Relaxed structures from a DFT study of a Si vacancy near the interface of pseudomorphic Si0.75Ge0.25 on Si(001)

They can include metastable forms and reference structures, such as a clean host or a free molecule. Learned potentials proposed many of the starting structures, and made any amorphous part.

A periodic cell (Ge30Si209, charge -1, net moment 1 μB), relaxed in r2SCAN:
239
Lattice="12.174 0 0 0 12.174 0 0 0 32.9198" pbc="T T T"
Si 7.935 0.627 0.652
Si 11.576 1.874 0.67
Si 3.043 3.05 0.691
Si 6.688 4.304 0.66
Ge 10.358 5.493 0.697
Si 1.84 6.701 0.693
Si 5.483 7.94 0.68
Ge 9.135 9.152 0.691
Ge 0.642 10.324 0.673
Si 4.283 11.579 0.692
Si 2.412 4.864 2.049
Si 6.114 6.121 2.036
Ge 0.021 0.041 2.069
Si 3.666 1.228 2.062
Ge 7.316 2.46 2.06
Si 10.976 3.648 2.091
Si 9.759 7.325 2.104
Si 1.239 8.494 2.095
Si 4.868 9.751 2.068
Si 8.486 11 2.062
Si 5.477 1.808 3.446
Ge 4.258 5.506 3.426
Si 7.919 6.72 3.425
Si 6.683 10.367 3.442
Si 1.871 0.62 3.455
Si 9.168 3.04 3.463
Si 0.609 4.284 3.452
Si 11.588 7.905 3.467
Si 3.051 9.145 3.454
Ge 10.316 11.579 3.483
Si 6.093 0.011 4.83
Ge 8.535 4.886 4.846
Si 3.618 7.326 4.834
Si 7.301 8.527 4.78
Si 10.977 9.718 4.822
Si 2.471 10.981 4.817
Si 9.723 1.251 4.885
Ge 1.214 2.441 4.863
Ge 4.874 3.633 4.868
Si 0.008 6.085 4.852
Si 7.891 0.643 6.22
Si 1.827 6.686 6.223
Ge 5.486 7.889 6.2
Ge 9.139 9.084 6.2
Ge 0.624 10.37 6.22
Si 4.266 11.618 6.197
Si 11.537 1.828 6.268
Si 3.035 3.052 6.28
Si 6.71 4.256 6.26
Si 10.384 5.468 6.25
Si 12.173 0.027 7.644
Si 3.657 1.225 7.621
Si 7.303 2.439 7.622
Si 10.957 3.651 7.641
Si 2.43 4.877 7.626
Si 6.081 6.054 7.626
Si 9.721 7.249 7.621
Si 1.209 8.499 7.586
Ge 4.882 9.786 7.601
Ge 8.536 10.975 7.617
Si 1.834 0.625 8.995
Si 5.477 1.849 8.987
Si 9.124 3.027 9.004
Si 0.613 4.262 9.007
Si 4.263 5.441 8.995
Si 7.904 6.645 8.984
Ge 11.555 7.911 9.009
Ge 3.007 9.139 9.006
Si 6.709 10.349 9.01
Si 10.374 11.571 9.029
Ge 6.113 0.019 10.388
Si 9.727 1.206 10.379
Si 1.25 2.446 10.368
Si 4.864 3.638 10.393
Si 8.482 4.837 10.368
Si 0.02 6.069 10.396
Ge 3.654 7.261 10.419
Ge 7.307 8.494 10.392
Si 10.946 9.755 10.421
Si 2.375 10.979 10.383
Si 7.946 0.617 11.803
Ge 11.586 1.787 11.757
Si 3.042 3.042 11.773
Si 6.684 4.244 11.772
Ge 10.315 5.498 11.753
Si 1.804 6.66 11.807
Si 5.491 7.857 11.815
Si 9.131 9.15 11.796
Si 0.603 10.331 11.78
Ge 4.218 11.565 11.777
Si 1.229 8.511 13.14
Si 3.605 1.225 13.166
Si 7.314 2.438 13.151
Ge 10.95 3.645 13.195
Si 2.439 4.848 13.168
Si 6.081 6.041 13.187
Si 9.687 7.324 13.162
Ge 4.871 9.697 13.202
Si 8.52 10.959 13.175
Si 0.002 12.122 13.176
Si 1.818 0.556 14.537
Si 0.64 4.239 14.547
Ge 11.546 7.929 14.531
Si 10.348 11.541 14.539
Ge 5.467 1.808 14.552
Si 9.09 3.053 14.562
Si 4.247 5.446 14.563
Si 7.893 6.686 14.554
Si 3.008 9.087 14.572
Si 6.72 10.341 14.577
Ge 9.718 1.202 15.941
Ge 1.219 2.393 15.946
Si 8.503 4.868 15.931
Si 3.641 7.273 15.932
Si 7.296 8.507 15.937
Si 10.936 9.754 15.947
Si 2.414 10.922 15.924
Si 4.846 3.639 15.966
Ge 0.01 6.054 15.951
Si 6.069 12.13 15.957
Si 7.876 0.571 17.329
Si 6.683 4.25 17.298
Si 10.318 5.446 17.319
Si 1.849 6.679 17.339
Si 5.458 7.901 17.3
Si 9.122 9.108 17.306
Si 0.595 10.331 17.308
Si 4.226 11.529 17.304
Si 11.557 1.806 17.357
Si 3.048 2.997 17.363
Si 3.609 1.136 18.73
Si 7.282 2.415 18.664
Si 10.952 3.643 18.696
Si 2.432 4.841 18.692
Si 6.071 6.072 18.66
Si 9.743 7.286 18.673
Si 1.205 8.507 18.685
Si 4.818 9.715 18.681
Si 8.505 10.922 18.684
Si 12.163 12.138 18.7
Si 5.461 1.793 20.031
Si 9.112 3.025 20.027
Si 4.257 5.463 20.041
Si 7.901 6.683 20.012
Si 6.656 10.329 20.015
Si 1.78 0.484 20.144
Si 0.607 4.264 20.064
Si 11.563 7.885 20.056
Si 3.008 9.094 20.085
Si 10.338 11.531 20.053
Si 9.716 1.197 21.387
Si 1.21 2.404 21.394
Si 4.87 3.63 21.38
Si 8.527 4.865 21.378
Si 3.607 7.256 21.427
Si 7.252 8.502 21.359
Si 10.937 9.703 21.432
Si 6.043 12.14 21.392
Si 0.077 6.113 21.459
Si 2.304 10.775 21.596
Si 7.881 0.594 22.739
Si 11.55 1.805 22.741
Si 3.046 3.028 22.738
Si 6.7 4.258 22.732
Si 10.365 5.494 22.722
Si 5.454 7.901 22.73
Si 9.059 9.126 22.703
Si 4.219 11.511 22.769
Si 1.832 6.846 22.911
Si 0.426 10.054 23.09
Si 2.465 4.894 24.049
Si 3.642 1.2 24.094
Si 7.303 2.435 24.091
Si 10.969 3.663 24.085
Si 6.112 6.094 24.084
Si 9.781 7.356 24.055
Si 4.843 9.699 24.125
Si 8.507 10.955 24.096
Si 12.14 12.144 24.115
Si 11.744 8.246 25.068
Si 2.922 9.026 25.297
Si 1.81 0.605 25.448
Si 5.474 1.826 25.443
Si 9.132 3.075 25.437
Si 0.638 4.315 25.413
Si 4.281 5.483 25.44
Si 7.953 6.731 25.428
Si 6.682 10.347 25.446
Si 10.305 11.63 25.474
Si 0.082 6.301 26.579
Si 10.985 9.776 26.732
Si 2.445 10.893 26.722
Si 6.084 0.003 26.802
Si 9.72 1.274 26.823
Si 1.226 2.472 26.784
Si 4.892 3.665 26.794
Si 8.549 4.913 26.785
Si 3.679 7.346 26.755
Si 7.326 8.538 26.797
Si 10.432 5.592 28.031
Si 3.057 3.065 28.148
Si 1.846 6.743 28.094
Si 5.495 7.925 28.138
Si 9.169 9.152 28.122
Si 0.624 10.376 28.118
Si 4.239 11.56 28.126
Si 7.902 0.634 28.166
Si 11.58 1.868 28.151
Si 6.72 4.284 28.151
Si 0.021 0.025 29.493
Si 3.659 1.227 29.499
Si 7.309 2.462 29.522
Si 10.993 3.742 29.453
Si 2.437 4.911 29.477
Si 6.095 6.106 29.506
Si 9.765 7.329 29.48
Si 1.233 8.551 29.485
Si 4.884 9.751 29.494
Si 8.546 10.975 29.497
Si 9.16 3.095 30.835
Si 7.93 6.716 30.848
Si 11.585 7.932 30.848
Si 1.839 0.629 30.869
Si 5.478 1.846 30.877
Si 0.631 4.298 30.857
Si 4.259 5.505 30.863
Si 3.062 9.143 30.859
Si 6.709 10.366 30.855
Si 10.371 11.597 30.857
Si 6.102 0.014 32.231
Si 9.765 1.258 32.214
Si 1.228 2.462 32.225
Si 4.856 3.675 32.236
Si 8.512 4.891 32.213
Si 0.031 6.121 32.223
Si 3.657 7.323 32.243
Si 7.293 8.532 32.212
Si 10.968 9.756 32.197
Si 2.484 10.977 32.217

A periodic cell (Ge30Si209), relaxed in r2SCAN:
239
Lattice="12.174 0 0 0 12.174 0 0 0 32.9198" pbc="T T T"
Si 7.922 0.608 0.651
Si 11.568 1.855 0.672
Si 3.032 3.031 0.69
Si 6.671 4.278 0.652
Ge 10.342 5.478 0.695
Si 1.828 6.685 0.695
Si 5.469 7.923 0.683
Ge 9.121 9.138 0.69
Ge 0.629 10.31 0.678
Si 4.268 11.563 0.696
Si 2.405 4.849 2.048
Si 6.102 6.101 2.03
Ge 0.014 0.028 2.074
Si 3.658 1.215 2.064
Ge 7.309 2.444 2.059
Si 10.968 3.635 2.089
Si 9.748 7.312 2.103
Si 1.23 8.481 2.097
Si 4.858 9.737 2.071
Si 8.476 10.986 2.063
Si 5.47 1.798 3.446
Ge 4.249 5.496 3.426
Si 7.907 6.707 3.42
Si 6.674 10.357 3.444
Si 1.864 0.611 3.459
Si 9.16 3.031 3.462
Si 0.601 4.275 3.45
Si 11.578 7.896 3.467
Si 3.041 9.136 3.457
Ge 10.306 11.57 3.484
Si 6.088 0.004 4.831
Ge 8.531 4.879 4.844
Si 3.613 7.318 4.835
Si 7.295 8.517 4.778
Si 10.971 9.712 4.822
Si 2.466 10.974 4.82
Si 9.718 1.245 4.885
Ge 1.209 2.436 4.864
Ge 4.871 3.626 4.868
Si 0.003 6.078 4.851
Si 7.887 0.64 6.221
Si 10.38 5.465 6.249
Si 1.822 6.683 6.223
Ge 5.481 7.886 6.201
Ge 9.133 9.08 6.199
Ge 0.619 10.368 6.221
Si 4.262 11.615 6.199
Si 11.533 1.826 6.268
Si 3.031 3.05 6.281
Si 6.707 4.254 6.26
Si 12.172 0.028 7.644
Si 3.657 1.226 7.621
Si 7.303 2.44 7.622
Si 10.956 3.651 7.641
Si 2.43 4.878 7.626
Si 6.082 6.056 7.627
Si 9.721 7.25 7.621
Si 1.209 8.499 7.586
Ge 4.882 9.786 7.602
Ge 8.536 10.975 7.616
Si 1.833 0.63 8.995
Si 5.477 1.854 8.987
Si 9.124 3.032 9.004
Si 0.613 4.267 9.006
Si 4.263 5.446 8.995
Si 7.905 6.652 8.985
Ge 11.554 7.916 9.008
Ge 3.007 9.144 9.006
Si 6.709 10.354 9.01
Si 10.373 11.575 9.029
Ge 6.117 0.027 10.389
Si 9.729 1.213 10.379
Si 1.252 2.453 10.368
Si 4.868 3.646 10.393
Si 8.486 4.845 10.367
Si 0.024 6.077 10.394
Ge 3.66 7.269 10.418
Ge 7.314 8.505 10.394
Si 10.951 9.763 10.421
Si 2.379 10.986 10.383
Si 7.95 0.63 11.805
Ge 11.589 1.8 11.757
Si 3.045 3.053 11.771
Si 6.688 4.256 11.772
Ge 10.32 5.511 11.751
Si 1.809 6.673 11.804
Si 5.497 7.869 11.814
Si 9.138 9.165 11.799
Si 0.607 10.344 11.781
Ge 4.222 11.577 11.777
Si 1.238 8.525 13.138
Si 3.611 1.24 13.165
Si 7.321 2.454 13.152
Ge 10.957 3.66 13.194
Si 2.447 4.862 13.164
Si 6.091 6.056 13.186
Si 9.696 7.339 13.161
Ge 4.881 9.711 13.202
Si 8.532 10.979 13.182
Si 0.01 12.138 13.177
Si 1.825 0.575 14.538
Si 0.649 4.257 14.543
Ge 11.555 7.948 14.529
Si 10.36 11.568 14.549
Ge 5.472 1.828 14.551
Si 9.097 3.075 14.563
Si 4.256 5.466 14.558
Si 7.904 6.703 14.555
Si 3.018 9.104 14.57
Si 6.731 10.358 14.578
Ge 1.229 2.418 15.945
Si 8.516 4.89 15.937
Ge 0.024 6.074 15.947
Si 3.653 7.292 15.929
Si 7.313 8.524 15.938
Si 10.95 9.774 15.946
Si 2.426 10.942 15.921
Ge 9.736 1.238 15.953
Si 4.855 3.665 15.963
Si 6.081 12.153 15.951
Si 7.887 0.598 17.324
Si 6.691 4.273 17.298
Si 10.339 5.468 17.32
Si 1.862 6.703 17.336
Si 5.472 7.922 17.295
Si 9.14 9.128 17.308
Si 0.608 10.357 17.306
Si 4.239 11.554 17.298
Si 11.577 1.854 17.375
Si 3.056 3.029 17.36
Si 3.627 1.169 18.715
Si 7.297 2.442 18.661
Si 10.982 3.698 18.733
Si 2.444 4.874 18.7
Si 6.087 6.098 18.662
Si 9.77 7.304 18.675
Si 1.222 8.532 18.681
Si 4.837 9.739 18.67
Si 8.515 10.947 18.673
Si -0.001 12.167 18.693
Si 5.475 1.816 20.025
Si 9.126 3.052 20.027
Si 4.272 5.478 20.043
Si 7.928 6.696 20.003
Si 6.673 10.348 20.007
Si 10.341 11.565 20.039
Si 1.793 0.536 20.118
Si 0.645 4.341 20.124
Si 11.588 7.92 20.065
Si 3.026 9.129 20.071
Si 7.302 8.521 21.337
Si 9.718 1.219 21.381
Si 1.217 2.436 21.4
Si 4.888 3.648 21.383
Si 8.55 4.886 21.38
Si 3.668 7.304 21.416
Si 10.939 9.74 21.414
Si 6.057 12.159 21.381
Si 0.116 6.221 21.555
Si 2.325 10.831 21.554
Si 7.888 0.603 22.733
Si 11.547 1.829 22.733
Si 3.058 3.046 22.735
Si 6.721 4.263 22.733
Si 10.38 5.515 22.746
Si 5.522 7.904 22.707
Si 9.084 9.139 22.706
Si 4.229 11.534 22.749
Si 1.985 6.914 23.015
Si 0.449 10.14 23.009
Si 3.641 1.207 24.093
Si 7.305 2.433 24.091
Si 10.965 3.668 24.092
Si 2.483 4.885 24.1
Si 6.112 6.087 24.086
Si 9.744 7.351 24.072
Si 4.863 9.693 24.07
Si 8.494 10.955 24.087
Si 12.121 12.164 24.1
Si 11.654 8.179 25.171
Si 2.949 8.868 25.166
Si 1.801 0.581 25.428
Si 5.478 1.805 25.441
Si 9.13 3.063 25.442
Si 0.631 4.294 25.428
Si 7.932 6.712 25.446
Si 6.674 10.328 25.447
Si 4.313 5.431 25.465
Si 10.293 11.614 25.468
Si 0.049 6.252 26.626
Si 2.382 10.794 26.621
Si 9.707 1.254 26.822
Si 1.216 2.438 26.788
Si 4.9 3.616 26.816
Si 8.536 4.89 26.795
Si 3.665 7.28 26.753
Si 7.305 8.52 26.801
Si 10.938 9.766 26.761
Si 6.067 12.15 26.794
Si 3.045 3.033 28.149
Si 10.402 5.556 28.063
Si 1.828 6.711 28.106
Si 5.474 7.91 28.136
Si 9.131 9.134 28.144
Si 0.608 10.338 28.106
Si 4.199 11.485 28.063
Si 7.885 0.61 28.165
Si 11.565 1.843 28.152
Si 6.715 4.257 28.166
Si 3.629 1.167 29.463
Si 7.298 2.432 29.528
Si 10.977 3.708 29.469
Si 2.426 4.878 29.484
Si 6.074 6.084 29.503
Si 9.745 7.309 29.492
Si 1.22 8.525 29.488
Si 4.858 9.728 29.488
Si 8.523 10.961 29.509
Si 0.014 12.171 29.484
Si 9.144 3.065 30.846
Si 1.824 0.601 30.866
Si 5.452 1.802 30.855
Si 0.618 4.274 30.863
Si 4.244 5.481 30.865
Si 7.907 6.699 30.851
Si 11.571 7.913 30.852
Si 3.045 9.122 30.863
Si 6.684 10.348 30.856
Si 10.362 11.572 30.853
Si 9.758 1.232 32.218
Si 1.219 2.438 32.224
Si 4.839 3.641 32.221
Si 8.495 4.87 32.212
Si 0.019 6.102 32.226
Si 3.645 7.303 32.244
Si 7.274 8.516 32.214
Si 10.957 9.738 32.2
Si 2.47 10.957 32.22
Si 6.084 12.168 32.233

A periodic cell (Ge30Si209), relaxed in r2SCAN:
239
Lattice="12.174 0 0 0 12.174 0 0 0 32.9198" pbc="T T T"
Si 7.929 0.609 0.695
Si 11.564 1.858 0.691
Si 3.042 3.033 0.714
Si 6.688 4.284 0.688
Ge 10.337 5.467 0.721
Si 1.827 6.683 0.714
Si 5.476 7.924 0.713
Ge 9.126 9.136 0.738
Ge 0.631 10.313 0.698
Si 4.279 11.569 0.72
Ge 0.014 0.03 2.091
Si 3.664 1.218 2.086
Ge 7.318 2.449 2.091
Si 10.969 3.63 2.113
Si 2.411 4.851 2.067
Si 6.114 6.106 2.059
Si 9.757 7.305 2.13
Si 1.233 8.482 2.112
Si 4.864 9.74 2.092
Si 8.476 10.985 2.098
Ge 4.255 5.497 3.442
Si 7.916 6.709 3.445
Si 1.866 0.612 3.471
Si 5.475 1.801 3.466
Si 9.167 3.031 3.489
Si 0.606 4.274 3.465
Si 11.587 7.893 3.484
Si 3.044 9.137 3.469
Si 6.674 10.357 3.469
Ge 10.312 11.571 3.504
Si 6.091 0.006 4.847
Si 3.618 7.32 4.844
Si 7.3 8.518 4.797
Si 10.978 9.711 4.834
Si 2.469 10.975 4.828
Si 9.725 1.244 4.903
Ge 1.214 2.435 4.874
Ge 4.874 3.628 4.882
Ge 8.537 4.88 4.863
Si 0.011 6.077 4.863
Si 7.891 0.641 6.231
Si 1.829 6.683 6.23
Ge 5.484 7.886 6.21
Ge 9.14 9.082 6.208
Ge 0.624 10.368 6.228
Si 4.263 11.616 6.206
Si 11.54 1.827 6.277
Si 3.035 3.05 6.288
Si 6.711 4.254 6.269
Si 10.388 5.467 6.259
Si 0.004 0.028 7.648
Si 3.66 1.226 7.625
Si 7.307 2.441 7.627
Si 10.963 3.652 7.645
Si 2.434 4.879 7.629
Si 6.085 6.056 7.63
Si 9.728 7.251 7.624
Si 1.214 8.499 7.588
Ge 4.885 9.787 7.604
Ge 8.542 10.976 7.62
Si 1.838 0.63 8.995
Si 5.48 1.855 8.986
Si 9.13 3.032 9.002
Si 0.619 4.267 9.007
Si 4.266 5.447 8.994
Si 7.909 6.652 8.98
Ge 11.561 7.916 9.007
Ge 3.011 9.145 9.005
Si 6.714 10.356 9.006
Si 10.38 11.575 9.028
Ge 6.12 0.027 10.381
Si 9.736 1.213 10.372
Si 1.257 2.453 10.364
Si 4.87 3.647 10.386
Si 8.491 4.846 10.359
Si 0.031 6.078 10.389
Ge 3.664 7.271 10.413
Ge 7.319 8.506 10.381
Si 10.957 9.762 10.415
Si 2.382 10.986 10.38
Ge 11.595 1.797 11.748
Ge 10.325 5.51 11.738
Si 7.955 0.629 11.79
Si 3.049 3.055 11.764
Si 6.691 4.259 11.756
Si 1.814 6.675 11.797
Si 5.503 7.877 11.798
Si 9.142 9.161 11.783
Si 0.611 10.342 11.774
Ge 4.225 11.579 11.767
Si 7.325 2.455 13.127
Si 9.703 7.337 13.144
Si 1.243 8.524 13.13
Si 3.616 1.242 13.152
Ge 10.961 3.66 13.176
Si 2.452 4.865 13.154
Si 6.101 6.065 13.16
Ge 4.884 9.714 13.187
Si 8.533 10.972 13.157
Si 0.012 12.135 13.166
Si 1.829 0.574 14.52
Ge 5.482 1.831 14.527
Si 9.098 3.074 14.534
Si 0.649 4.259 14.524
Si 4.271 5.48 14.528
Si 7.912 6.702 14.531
Ge 11.558 7.945 14.515
Si 10.355 11.558 14.522
Si 3.024 9.107 14.557
Si 6.735 10.36 14.554
Ge 9.718 1.226 15.91
Ge 1.228 2.417 15.917
Si 4.881 3.683 15.92
Si 8.521 4.885 15.908
Ge 0.019 6.071 15.933
Si 3.663 7.294 15.91
Si 7.318 8.524 15.905
Si 10.949 9.772 15.926
Si 2.435 10.945 15.905
Si 6.092 12.156 15.927
Si 7.886 0.6 17.311
Si 11.551 1.838 17.314
Si 3.079 3.054 17.287
Si 6.711 4.266 17.279
Si 10.328 5.464 17.302
Si 1.865 6.701 17.307
Si 5.491 7.913 17.267
Si 9.134 9.131 17.281
Si 0.608 10.364 17.278
Si 4.258 11.557 17.272
Si 12.168 0.011 18.649
Si 3.67 1.223 18.635
Si 6.101 6.085 18.637
Si 9.736 7.305 18.647
Si 1.223 8.534 18.639
Si 4.875 9.735 18.634
Si 7.306 2.44 18.663
Si 10.948 3.657 18.679
Si 2.444 4.859 18.652
Si 8.527 10.951 18.655
Si 1.827 0.646 19.981
Si 5.48 1.821 20.021
Si 9.127 3.041 20.046
Si 0.616 4.271 20.021
Si 4.28 5.45 19.99
Si 7.912 6.697 20.019
Si 11.567 7.917 20
Si 3.049 9.136 19.997
Si 6.7 10.341 20.007
Si 10.353 11.566 20.021
Si 3.671 7.277 21.318
Si 2.428 10.995 21.317
Si 9.741 1.204 21.402
Si 1.223 2.447 21.386
Si 4.874 3.644 21.39
Si 8.521 4.883 21.4
Si 0.01 6.108 21.372
Si 7.304 8.527 21.379
Si 10.962 9.732 21.375
Si 6.089 12.158 21.372
Si 10.374 5.489 22.746
Si 1.864 6.716 22.709
Si 5.448 7.925 22.711
Si 9.134 9.13 22.744
Si 0.647 10.34 22.706
Si 4.234 11.552 22.709
Si 7.895 0.597 22.751
Si 11.583 1.808 22.756
Si 3.047 3.047 22.764
Si 6.686 4.28 22.761
Si 1.573 8.633 24.044
Si 4.52 9.635 24.044
Si 3.631 1.183 24.103
Si 7.291 2.439 24.104
Si 10.978 3.648 24.102
Si 2.462 4.911 24.104
Si 6.095 6.141 24.106
Si 9.857 7.345 24.107
Si 8.411 10.915 24.11
Si 12.172 12.123 24.104
Si 7.968 6.74 25.447
Si 11.799 7.964 25.416
Si 6.467 10.299 25.417
Si 10.302 11.522 25.449
Si 1.881 0.379 25.488
Si 5.437 1.879 25.458
Si 9.135 3.043 25.453
Si 0.656 4.212 25.459
Si 4.211 5.713 25.488
Si 6.037 0.008 26.801
Si 9.739 1.201 26.805
Si 1.263 2.321 26.799
Si 4.831 3.77 26.796
Si 8.527 4.886 26.802
Si 0.053 6.081 26.802
Si 7.27 8.547 26.801
Si 11 9.715 26.803
Si 3.538 7.66 26.86
Si 2.555 10.608 26.862
Si 7.896 0.595 28.148
Si 10.366 5.49 28.148
Si 9.134 9.133 28.142
Si 11.581 1.808 28.16
Si 3.049 3.046 28.162
Si 6.686 4.281 28.158
Si 1.835 6.731 28.199
Si 5.462 7.944 28.191
Si 0.635 10.317 28.196
Si 4.258 11.536 28.201
Si 3.652 1.222 29.534
Si 7.292 2.433 29.507
Si 10.97 3.655 29.512
Si 2.445 4.874 29.529
Si 6.066 6.09 29.53
Si 9.727 7.304 29.514
Si 8.535 10.959 29.52
Si 0.026 12.171 29.532
Si 1.191 8.512 29.59
Si 4.91 9.75 29.582
Si 1.835 0.616 30.903
Si 5.483 1.823 30.896
Si 9.129 3.041 30.864
Si 0.615 4.27 30.886
Si 4.257 5.475 30.907
Si 7.899 6.7 30.878
Si 11.532 7.903 30.911
Si 3.058 9.126 30.907
Si 6.73 10.357 30.921
Si 10.363 11.571 30.881
Si 9.748 1.226 32.247
Si 8.498 4.862 32.226
Si 10.945 9.742 32.239
Si 6.103 0.007 32.27
Si 1.222 2.446 32.257
Si 4.863 3.648 32.266
Si 0.01 6.09 32.258
Si 3.652 7.301 32.278
Si 7.292 8.511 32.26
Si 2.479 10.965 32.252

A periodic cell (Ge30Si209), relaxed in r2SCAN:
239
Lattice="12.174 0 0 0 12.174 0 0 0 32.9198" pbc="T T T"
Si 7.916 0.612 0.658
Si 11.562 1.862 0.676
Si 3.035 3.037 0.691
Si 6.679 4.292 0.663
Ge 10.344 5.482 0.695
Si 1.828 6.688 0.692
Si 5.465 7.924 0.676
Ge 9.118 9.142 0.692
Ge 0.627 10.315 0.676
Si 4.269 11.569 0.693
Si 2.406 4.854 2.049
Si 6.105 6.113 2.036
Ge 0.011 0.033 2.075
Si 3.658 1.22 2.064
Ge 7.307 2.45 2.064
Si 10.966 3.64 2.093
Si 9.749 7.317 2.103
Si 1.229 8.485 2.094
Si 4.855 9.739 2.066
Si 8.473 10.989 2.066
Si 5.468 1.803 3.449
Ge 4.25 5.502 3.427
Si 7.909 6.716 3.425
Si 6.67 10.359 3.443
Si 1.863 0.616 3.458
Si 9.159 3.035 3.466
Si 0.602 4.281 3.451
Si 11.578 7.9 3.466
Si 3.04 9.14 3.455
Ge 10.304 11.574 3.485
Si 6.086 0.007 4.83
Ge 8.53 4.884 4.846
Si 3.613 7.325 4.835
Si 7.295 8.524 4.782
Si 10.971 9.716 4.823
Si 2.465 10.979 4.819
Si 9.717 1.249 4.887
Ge 1.209 2.44 4.864
Ge 4.869 3.632 4.869
Si 0.003 6.083 4.851
Si 7.885 0.644 6.221
Si 10.379 5.47 6.25
Si 1.823 6.689 6.223
Ge 5.481 7.891 6.203
Ge 9.133 9.086 6.201
Ge 0.618 10.373 6.221
Si 4.261 11.62 6.199
Si 11.532 1.831 6.268
Si 3.03 3.055 6.281
Si 6.706 4.258 6.261
Si 12.172 0.033 7.645
Si 3.656 1.23 7.622
Si 7.301 2.444 7.623
Si 10.955 3.656 7.641
Si 2.429 4.883 7.626
Si 6.08 6.059 7.628
Si 9.72 7.254 7.621
Si 1.208 8.504 7.586
Ge 4.882 9.792 7.604
Ge 8.535 10.98 7.618
Si 1.833 0.634 8.995
Si 5.476 1.859 8.989
Si 9.123 3.037 9.005
Si 0.612 4.271 9.006
Si 4.262 5.45 8.997
Si 7.902 6.655 8.984
Ge 11.553 7.92 9.007
Ge 3.006 9.148 9.006
Si 6.709 10.36 9.014
Si 10.373 11.581 9.03
Ge 6.119 0.035 10.393
Si 9.73 1.219 10.38
Si 1.252 2.458 10.368
Si 4.867 3.65 10.396
Si 8.483 4.85 10.369
Si 0.023 6.081 10.393
Ge 3.658 7.272 10.419
Ge 7.309 8.505 10.393
Si 10.949 9.767 10.418
Si 2.379 10.99 10.382
Si 7.952 0.64 11.81
Ge 11.59 1.804 11.757
Si 3.043 3.058 11.774
Si 6.686 4.261 11.776
Ge 10.32 5.514 11.75
Si 1.806 6.677 11.804
Si 5.493 7.871 11.817
Si 9.134 9.167 11.793
Si 0.606 10.347 11.778
Ge 4.222 11.581 11.777
Si 1.236 8.529 13.137
Si 3.611 1.243 13.164
Si 7.329 2.467 13.162
Ge 10.959 3.665 13.194
Si 2.441 4.868 13.168
Si 6.085 6.059 13.193
Si 9.696 7.344 13.157
Ge 4.878 9.714 13.203
Si 8.527 10.978 13.174
Si 0.009 12.14 13.174
Si 1.825 0.575 14.535
Ge 5.473 1.832 14.548
Si 0.645 4.262 14.55
Si 7.905 6.71 14.55
Ge 11.553 7.954 14.527
Si 10.356 11.563 14.536
Si 9.109 3.091 14.577
Si 4.245 5.468 14.566
Si 3.014 9.108 14.57
Si 6.729 10.363 14.576
Ge 9.729 1.224 15.939
Ge 1.225 2.414 15.941
Si 8.532 4.918 15.95
Si 3.645 7.3 15.935
Si 7.317 8.53 15.931
Si 10.951 9.78 15.945
Si 2.422 10.943 15.923
Si 4.849 3.659 15.964
Ge 0.019 6.085 15.951
Si 6.077 12.156 15.951
Si 7.882 0.601 17.322
Si 6.695 4.279 17.278
Si 1.85 6.71 17.345
Si 5.478 7.922 17.284
Si 9.14 9.144 17.307
Si 0.605 10.362 17.312
Si 4.237 11.552 17.301
Si 11.566 1.829 17.353
Si 3.051 3.002 17.364
Si 10.346 5.526 17.358
Si 7.272 2.447 18.643
Si 6.109 6.1 18.641
Si 3.6 1.135 18.746
Si 10.945 3.671 18.675
Si 2.443 4.861 18.675
Si 9.794 7.392 18.744
Si 1.222 8.548 18.699
Si 4.863 9.739 18.66
Si 8.514 10.955 18.673
Si 12.169 12.165 18.71
Si 5.46 1.807 20.019
Si 9.089 3.079 19.999
Si 0.606 4.269 20.026
Si 4.298 5.452 19.999
Si 7.927 6.729 20.015
Si 6.687 10.348 20.011
Si 3.059 9.114 20.052
Si 10.325 11.591 20.053
Si 1.774 0.451 20.188
Si 11.617 8.08 20.179
Si 9.681 1.265 21.349
Si 3.704 7.266 21.347
Si 1.191 2.41 21.383
Si 4.87 3.637 21.372
Si 8.516 4.898 21.368
Si 0.023 6.125 21.383
Si 7.318 8.544 21.37
Si 6.067 12.16 21.367
Si 11.043 10.002 21.637
Si 2.343 10.698 21.644
Si 7.884 0.61 22.73
Si 11.512 1.82 22.711
Si 3.03 3.038 22.718
Si 6.694 4.266 22.724
Si 10.355 5.499 22.715
Si 1.874 6.716 22.711
Si 5.502 7.919 22.731
Si 9.132 9.182 22.742
Si 4.254 11.526 22.742
Si 1.374 8.745 23.796
Si 12.015 11.971 23.805
Si 3.617 1.191 24.064
Si 7.279 2.436 24.081
Si 10.937 3.661 24.075
Si 2.448 4.876 24.076
Si 6.109 6.095 24.082
Si 9.77 7.344 24.064
Si 4.914 9.738 24.108
Si 8.476 10.97 24.11
Si 1.711 0.491 25.261
Si 11.676 8.05 25.257
Si 5.445 1.818 25.43
Si 9.112 3.053 25.432
Si 0.606 4.269 25.411
Si 4.275 5.479 25.431
Si 7.943 6.714 25.431
Si 3.057 9.137 25.395
Si 10.331 11.577 25.401
Si 6.694 10.353 25.48
Si 1.179 2.37 26.694
Si 0.033 6.171 26.692
Si 10.974 9.752 26.742
Si 2.414 10.96 26.74
Si 6.067 0.011 26.806
Si 9.735 1.229 26.779
Si 4.863 3.647 26.788
Si 8.522 4.883 26.79
Si 3.651 7.308 26.769
Si 7.32 8.521 26.806
Si 7.909 0.614 28.144
Si 11.566 1.831 28.129
Si 3.01 3.009 28.093
Si 6.69 4.264 28.148
Si 10.377 5.524 28.092
Si 1.825 6.71 28.123
Si 5.475 7.918 28.138
Si 9.159 9.135 28.134
Si 0.609 10.355 28.126
Si 4.227 11.576 28.135
Si 0.004 0.006 29.495
Si 3.637 1.225 29.503
Si 7.303 2.439 29.509
Si 10.973 3.684 29.473
Si 2.416 4.856 29.463
Si 6.071 6.089 29.503
Si 9.745 7.309 29.495
Si 1.219 8.532 29.495
Si 4.859 9.745 29.489
Si 8.53 10.962 29.498
Si 9.139 3.062 30.847
Si 1.82 0.614 30.872
Si 5.469 1.832 30.87
Si 0.614 4.271 30.859
Si 4.238 5.47 30.852
Si 7.904 6.703 30.851
Si 11.568 7.915 30.856
Si 3.048 9.129 30.863
Si 6.69 10.355 30.85
Si 10.354 11.581 30.86
Si 6.086 0.002 32.229
Si 9.748 1.236 32.227
Si 1.215 2.445 32.232
Si 4.851 3.657 32.236
Si 8.498 4.875 32.211
Si 0.02 6.102 32.223
Si 3.641 7.299 32.233
Si 7.273 8.522 32.212
Si 10.953 9.743 32.2
Si 2.469 10.964 32.22
